Relaxed structures from a DFT study of the aqueous equilibrium [Cd(OH)3(H2O)2]⁻ ⇌ [Cd(OH)4]²⁻ + H2O + H⁺

They can include metastable forms and fragments. Learned potentials proposed many of the starting structures.

A dissolved species (1 Cd, 4 H and 4 O atoms, charge -2, singlet), relaxed in B3LYP-D4 in a continuum of water:
9
pbc="F F F"
Cd 0.002 -0.001 0.005
O 0.998 0.315 1.959
O 1.408 -0.24 -1.693
O -1.248 1.819 -0.186
O -1.136 -1.901 -0.068
H 1.508 -0.486 2.148
H 1.895 0.592 -1.778
H -1.666 1.785 -1.059
H -1.763 -1.883 0.67

A dissolved species (1 Cd, 4 H and 4 O atoms, charge -2, singlet), relaxed in B3LYP-D4 in a continuum of water:
9
pbc="F F F"
Cd -0.074 -0.082 0.134
O 1.523 1.146 -0.794
O -0.305 -1.862 -1.17
O 0.34 -0.772 2.198
O -1.938 1.083 0.409
H -2.14 1.506 -0.439
H 1.399 2.051 -0.473
H 0.137 -1.649 -2.005
H 1.057 -1.42 2.14

A dissolved species (1 Cd, 4 H and 4 O atoms, charge -2, singlet), relaxed in B3LYP-D4 in a continuum of water:
9
pbc="F F F"
Cd 0.122 0.109 0.198
O 0.29 -2.046 -0.304
O 2.155 0.976 0.299
O -1.213 1.09 -1.281
O -0.668 0.503 2.229
H -1.115 0.597 -2.109
H 2.596 0.777 -0.54
H -0.554 -2.302 -0.705
H -1.613 0.297 2.211

A dissolved species (1 Cd, 4 H and 4 O atoms, charge -2, singlet), relaxed in B3LYP-D4 in a continuum of water:
9
pbc="F F F"
Cd -0.042 0.171 -0.028
O -0.975 -0.25 -1.997
O -1.521 0.635 1.553
O 1.204 -1.602 0.44
O 1.097 2.067 -0.167
H 1.406 -1.56 1.386
H -1.987 -0.188 1.758
H 1.784 1.939 -0.836
H -0.966 -1.212 -2.11

A dissolved species (1 Cd, 4 H and 4 O atoms, charge -2, singlet), relaxed in B3LYP-D4 in a continuum of water:
9
pbc="F F F"
Cd -0.145 -0.017 -0.008
O -2.217 -0.226 0.741
O -0.063 -1.274 -1.831
O 1.36 -0.687 1.48
O 0.264 2.12 -0.434
H -2.252 0.221 1.599
H 0.355 -0.736 -2.519
H 1.475 -1.639 1.348
H 1.224 2.238 -0.375

A dissolved species (1 Cd, 4 H and 4 O atoms, charge -2, singlet), relaxed in B3LYP-D4 in a continuum of water:
9
pbc="F F F"
Cd 0.138 0.11 0.195
O 0.309 -2.043 -0.316
O 2.167 0.987 0.309
O -1.181 1.103 -1.288
O -0.636 0.474 2.238
H -1.288 0.479 -2.021
H 2.591 0.846 -0.55
H -0.507 -2.283 -0.778
H -1.593 0.327 2.211

A dissolved species with 12 outer waters (1 Cd, 28 H and 16 O atoms, charge -2, singlet), relaxed in B3LYP-D4 in a continuum of water:
45
pbc="F F F"
Cd -0.151 -0.346 0.023
O 0.656 -2.381 -0.265
O 1.589 0.992 0.284
O -1.323 0.462 -1.681
O -1.315 -0.19 1.889
H -0.846 1.255 -1.967
H 2.3 0.641 -0.281
H -0.014 -3.052 -0.076
H -2.197 -0.564 1.718
O -3.399 1.449 -0.367
H -2.949 1.922 0.363
H -2.632 1.08 -0.909
O 0.322 3.227 -0.099
H 0.899 2.398 0.004
H 0.835 3.947 0.296
O -0.845 -1.251 -3.641
H -1.055 -0.601 -2.9
H 0.034 -1.614 -3.391
O 0.308 -1.289 3.589
H -0.396 -0.9 2.967
H -0.029 -1.134 4.483
O 2.055 0.809 2.88
H 1.92 0.858 1.884
H 1.516 0.038 3.166
O -0.57 0.17 -5.945
H -0.686 -0.354 -5.109
H -1.408 0.066 -6.419
O -1.646 2.435 1.733
H -0.982 2.728 1.066
H -1.514 1.439 1.819
O 2.96 -2.284 0.996
H 2.053 -2.407 0.572
H 3.387 -3.15 0.935
O -4.043 -0.892 0.911
H -3.887 -0.029 0.446
H -4.757 -0.709 1.54
O 1.623 -2.143 -2.655
H 1.968 -2.988 -2.982
H 1.227 -2.34 -1.739
O 0.338 2.819 3.763
H -0.402 2.749 3.123
H 0.974 2.125 3.464
O 3.592 -0.666 -1.228
H 2.976 -1.114 -1.848
H 3.511 -1.21 -0.413

A dissolved species with 12 outer waters (1 Cd, 28 H and 16 O atoms, charge -2, singlet), relaxed in B3LYP-D4 in a continuum of water:
45
pbc="F F F"
Cd -0.149 -0.126 0.177
O -0.126 -2.294 -0.138
O 1.748 0.976 -0.05
O -1.673 0.719 -1.214
O -0.694 0.269 2.289
H -1.997 0.014 -1.792
H 1.89 1.093 -1.005
H -1.011 -2.617 0.121
H -0.917 1.217 2.327
O 1.95 -3.159 1.135
H 2.201 -4.003 0.733
H 1.094 -2.879 0.655
O -2.813 -1.153 2.706
H -1.997 -0.557 2.552
H -3.575 -0.556 2.703
O 0.572 -2.583 -2.696
H 0.268 -2.495 -1.746
H 1.408 -2.067 -2.725
O 2.959 -1.07 -2.664
H 2.617 -0.16 -2.796
H 3.192 -1.111 -1.706
O -3.446 1.767 0.394
H -3.758 1.058 0.975
H -2.802 1.315 -0.244
O 3.468 -1.05 0.086
H 2.976 -1.811 0.472
H 2.829 -0.276 0.134
O -2.853 -2.94 0.662
H -2.968 -3.813 1.064
H -2.878 -2.302 1.424
O 1.638 -0.23 3.41
H 1.454 -0.728 4.219
H 0.73 -0.032 3.015
O 0.603 3.388 0.112
H 0.182 3.353 -0.773
H 1.083 2.508 0.148
O 1.967 1.533 -3.077
H 2.61 2.256 -3.036
H 1.088 1.955 -2.894
O -1.5 3.12 1.894
H -2.216 2.695 1.368
H -0.756 3.237 1.253
O -0.429 2.628 -2.408
H -0.999 3.046 -3.07
H -0.972 1.864 -1.995

A dissolved species with 12 outer waters (1 Cd, 30 H and 17 O atoms, charge -2, singlet), relaxed in B3LYP-D4 in a continuum of water:
48
pbc="F F F"
Cd -0.044 0.421 -0.108
O 0.112 -1.773 -0.157
O 1.327 2 -0.861
O -1.504 0.633 -1.903
O -1.479 1.044 1.484
H -1.022 0.386 -2.715
H 0.714 2.653 -1.243
H -0.75 -2.045 -0.521
H -1.568 2.008 1.461
O 1.832 0.17 1.74
H 2.246 1.063 1.675
H 1.201 0.216 2.506
O -3.833 0.005 0.802
H -2.952 0.394 1.089
H -4.043 0.5 -0.018
O 0.821 -3.295 1.853
H 0.51 -2.717 1.081
H 1.735 -2.979 2.02
O -0.134 0.287 3.61
H -0.717 0.591 2.843
H -0.373 -0.656 3.759
O 2.816 2.679 1.137
H 2.376 3.372 1.651
H 2.216 2.518 0.328
O 2.417 0.787 -2.885
H 2.018 1.294 -2.096
H 2.92 1.446 -3.385
O 2.192 -2.483 -1.594
H 2.514 -3.287 -1.163
H 1.374 -2.222 -1.064
O -1.132 3.277 -1.958
H -1.3 2.285 -1.972
H -1.179 3.551 -2.885
O 0.196 -0.125 -4.179
H 0.029 0.464 -4.93
H 1.026 0.224 -3.763
O 3.346 -2.046 2.111
H 2.872 -1.182 1.999
H 3.725 -2.01 3.002
O -2.676 -1.725 -1.217
H -3.146 -1.391 -0.426
H -2.239 -0.892 -1.551
O -0.722 -2.437 3.888
H -0.374 -2.821 4.706
H -0.135 -2.792 3.163
O -4.052 1.291 -1.731
H -4.079 2.258 -1.705
H -3.082 1.062 -1.877

A dissolved species with 12 outer waters (1 Cd, 30 H and 17 O atoms, charge -2, singlet), relaxed in B3LYP-D4 in a continuum of water:
48
pbc="F F F"
Cd -0.325 0.167 -1.009
O -0.269 -2.031 -1.257
O 1.58 1.186 -1.494
O -1.537 0.75 -2.795
O -1.052 0.691 0.981
H -0.967 1.414 -3.223
H 1.852 1.773 -0.764
H -0.497 -2.145 -2.196
H -1.652 1.457 0.895
O 2.209 -1.5 2.048
H 2.188 -1.845 1.119
H 1.905 -0.564 2
O -2.88 2.898 0.509
H -3.228 2.532 -0.347
H -3.63 2.859 1.12
O 0.094 -2.039 3.766
H 0.843 -1.972 3.127
H -0.711 -1.839 3.219
O -2.073 -1.401 2.226
H -1.725 -0.587 1.744
H -2.091 -2.105 1.536
O -3.695 1.8 -1.839
H -4.037 2.431 -2.489
H -2.845 1.41 -2.255
O 2.472 2.904 0.752
H 2.048 2.274 1.39
H 3.423 2.743 0.838
O 3.49 -0.505 -1.964
H 2.766 0.189 -1.773
H 4.293 -0.157 -1.551
O 0.712 2.585 -3.544
H 1.227 2.301 -4.313
H 1.095 2.067 -2.764
O 0.471 0.427 4.901
H 0.334 -0.504 4.581
H 1.21 0.371 5.525
O -1.251 -1.548 -4.067
H -2.138 -1.91 -4.204
H -1.399 -0.656 -3.617
O 1.173 1.077 2.246
H 0.274 0.97 1.779
H 0.983 1.005 3.206
O 2.211 -2.508 -0.504
H 1.269 -2.369 -0.834
H 2.741 -1.851 -1.013
O -1.994 -3.301 0.202
H -1.309 -2.827 -0.387
H -1.557 -4.115 0.494
